Relaxed structures: Pt2PbGa2

In Pt2PbGa2, every Pt atom was replaced by Ni, Ir or Au. Each began in the structure of Pt2PbGa2, and the atoms and the lattice relaxed within its symmetry.

Pt2PbGa2 (P63/mmc), relaxed in vdW-DF3-opt1 (Quantum ESPRESSO):
{"group": "P6_3/mmc", "cell": {"a": 4.117, "c": 13.204}, "sites": [["Ga", "4f", "1/3", "2/3", 0.5615], ["Pb", "2b", 0, 0, 0.25], ["Pt", "4f", "1/3", "2/3", 0.1316]]}

Pt2PbGa2 (P63/mmc), relaxed in LDA (GPAW):
{"group": "P6_3/mmc", "cell": {"a": 4.058, "c": 13.042}, "sites": [["Ga", "4f", "1/3", "2/3", 0.5603], ["Pb", "2b", 0, 0, 0.25], ["Pt", "4f", "1/3", "2/3", 0.1334]]}

Pt2PbGa2 (P63/mmc), relaxed in r2SCAN+rVV10 (our DFT code):
{"group": "P6_3/mmc", "cell": {"a": 4.085, "c": 13.236}, "sites": [["Ga", "4f", "1/3", "2/3", 0.5596], ["Pb", "2b", 0, 0, 0.25], ["Pt", "4f", "1/3", "2/3", 0.1319]]}

Ni2PbGa2 (P63/mmc), relaxed in PBEsol (our DFT code):
{"group": "P6_3/mmc", "cell": {"a": 3.898, "c": 12.401}, "sites": [["Ga", "4f", "1/3", "2/3", 0.5585], ["Ni", "4f", "1/3", "2/3", 0.1382], ["Pb", "2b", 0, 0, 0.25]]}

Ni2PbGa2 (P63/mmc), relaxed in vdW-DF3-opt1 (Quantum ESPRESSO):
{"group": "P6_3/mmc", "cell": {"a": 3.905, "c": 12.459}, "sites": [["Ga", "4f", "1/3", "2/3", 0.5589], ["Ni", "4f", "1/3", "2/3", 0.1374], ["Pb", "2b", 0, 0, 0.25]]}

Ni2PbGa2 (P63/mmc), relaxed in r2SCAN+rVV10 (our DFT code):
{"group": "P6_3/mmc", "cell": {"a": 3.889, "c": 12.448}, "sites": [["Ga", "4f", "1/3", "2/3", 0.5575], ["Ni", "4f", "1/3", "2/3", 0.1382], ["Pb", "2b", 0, 0, 0.25]]}

Ni2PbGa2 (P63/mmc), relaxed in HSE06 (our DFT code):
{"group": "P6_3/mmc", "cell": {"a": 3.896, "c": 12.579}, "sites": [["Ga", "4f", "1/3", "2/3", 0.558], ["Ni", "4f", "1/3", "2/3", 0.1383], ["Pb", "2b", 0, 0, 0.25]]}

Ir2PbGa2 (P63/mmc), relaxed in PBEsol (our DFT code):
{"group": "P6_3/mmc", "cell": {"a": 3.974, "c": 13.462}, "sites": [["Ga", "4f", "1/3", "2/3", 0.5561], ["Ir", "4f", "1/3", "2/3", 0.1318], ["Pb", "2b", 0, 0, 0.25]]}

Ir2PbGa2 (P63/mmc), relaxed in vdW-DF3-opt1 (Quantum ESPRESSO):
{"group": "P6_3/mmc", "cell": {"a": 3.994, "c": 13.472}, "sites": [["Ga", "4f", "1/3", "2/3", 0.5572], ["Ir", "4f", "1/3", "2/3", 0.1306], ["Pb", "2b", 0, 0, 0.25]]}

Ir2PbGa2 (P63/mmc), relaxed in r2SCAN+rVV10 (our DFT code):
{"group": "P6_3/mmc", "cell": {"a": 3.952, "c": 13.578}, "sites": [["Ga", "4f", "1/3", "2/3", 0.5549], ["Ir", "4f", "1/3", "2/3", 0.1317], ["Pb", "2b", 0, 0, 0.25]]}

Ir2PbGa2 (P63/mmc), relaxed in HSE06 (our DFT code):
{"group": "P6_3/mmc", "cell": {"a": 3.942, "c": 13.699}, "sites": [["Ga", "4f", "1/3", "2/3", 0.554], ["Ir", "4f", "1/3", "2/3", 0.1327], ["Pb", "2b", 0, 0, 0.25]]}

Au2PbGa2 (P63/mmc), relaxed in PBEsol (our DFT code):
{"group": "P6_3/mmc", "cell": {"a": 4.362, "c": 12.864}, "sites": [["Au", "4f", "1/3", "2/3", 0.1313], ["Ga", "4f", "1/3", "2/3", 0.5691], ["Pb", "2b", 0, 0, 0.25]]}

Au2PbGa2 (P63/mmc), relaxed in vdW-DF3-opt1 (Quantum ESPRESSO):
{"group": "P6_3/mmc", "cell": {"a": 4.387, "c": 12.943}, "sites": [["Au", "4f", "1/3", "2/3", 0.1307], ["Ga", "4f", "1/3", "2/3", 0.5697], ["Pb", "2b", 0, 0, 0.25]]}

Au2PbGa2 (P63/mmc), relaxed in LDA (GPAW):
{"group": "P6_3/mmc", "cell": {"a": 4.317, "c": 12.775}, "sites": [["Au", "4f", "1/3", "2/3", 0.1319], ["Ga", "4f", "1/3", "2/3", 0.5689], ["Pb", "2b", 0, 0, 0.25]]}

Au2PbGa2 (P63/mmc), relaxed in r2SCAN+rVV10 (our DFT code):
{"group": "P6_3/mmc", "cell": {"a": 4.353, "c": 12.928}, "sites": [["Au", "4f", "1/3", "2/3", 0.1305], ["Ga", "4f", "1/3", "2/3", 0.5684], ["Pb", "2b", 0, 0, 0.25]]}

Au2PbGa2 (P63/mmc), relaxed in HSE06 (our DFT code):
{"group": "P6_3/mmc", "cell": {"a": 4.4, "c": 12.97}, "sites": [["Au", "4f", "1/3", "2/3", 0.1318], ["Ga", "4f", "1/3", "2/3", 0.5684], ["Pb", "2b", 0, 0, 0.25]]}

Ni2PbGa2 (P63/mmc), held on the lattice of Pt2PbGa2, relaxed in r2SCAN (our DFT code):
{"group": "P6_3/mmc", "cell": {"a": 4.106, "c": 13.29}, "sites": [["Ga", "4f", "1/3", "2/3", 0.5571], ["Ni", "4f", "1/3", "2/3", 0.1325], ["Pb", "2b", 0, 0, 0.25]]}

Ni2PbGa2 (P63/mmc), held on the lattice of Pt2PbGa2, relaxed in PBEsol (our DFT code):
{"group": "P6_3/mmc", "cell": {"a": 4.099, "c": 13.155}, "sites": [["Ga", "4f", "1/3", "2/3", 0.5589], ["Ni", "4f", "1/3", "2/3", 0.1332], ["Pb", "2b", 0, 0, 0.25]]}

Ni2PbGa2 (P63/mmc), held on the lattice of Pt2PbGa2, relaxed in vdW-DF3-opt1 (Quantum ESPRESSO):
{"group": "P6_3/mmc", "cell": {"a": 4.118, "c": 13.202}, "sites": [["Ga", "4f", "1/3", "2/3", 0.5602], ["Ni", "4f", "1/3", "2/3", 0.1313], ["Pb", "2b", 0, 0, 0.25]]}

Ni2PbGa2 (P63/mmc), held on the lattice of Pt2PbGa2, relaxed in r2SCAN+rVV10 (our DFT code):
{"group": "P6_3/mmc", "cell": {"a": 4.085, "c": 13.237}, "sites": [["Ga", "4f", "1/3", "2/3", 0.5571], ["Ni", "4f", "1/3", "2/3", 0.1334], ["Pb", "2b", 0, 0, 0.25]]}

Ni2PbGa2 (P63/mmc), held on the lattice of Pt2PbGa2, relaxed in HSE06 (our DFT code):
{"group": "P6_3/mmc", "cell": {"a": 4.103, "c": 13.262}, "sites": [["Ga", "4f", "1/3", "2/3", 0.5581], ["Ni", "4f", "1/3", "2/3", 0.134], ["Pb", "2b", 0, 0, 0.25]]}
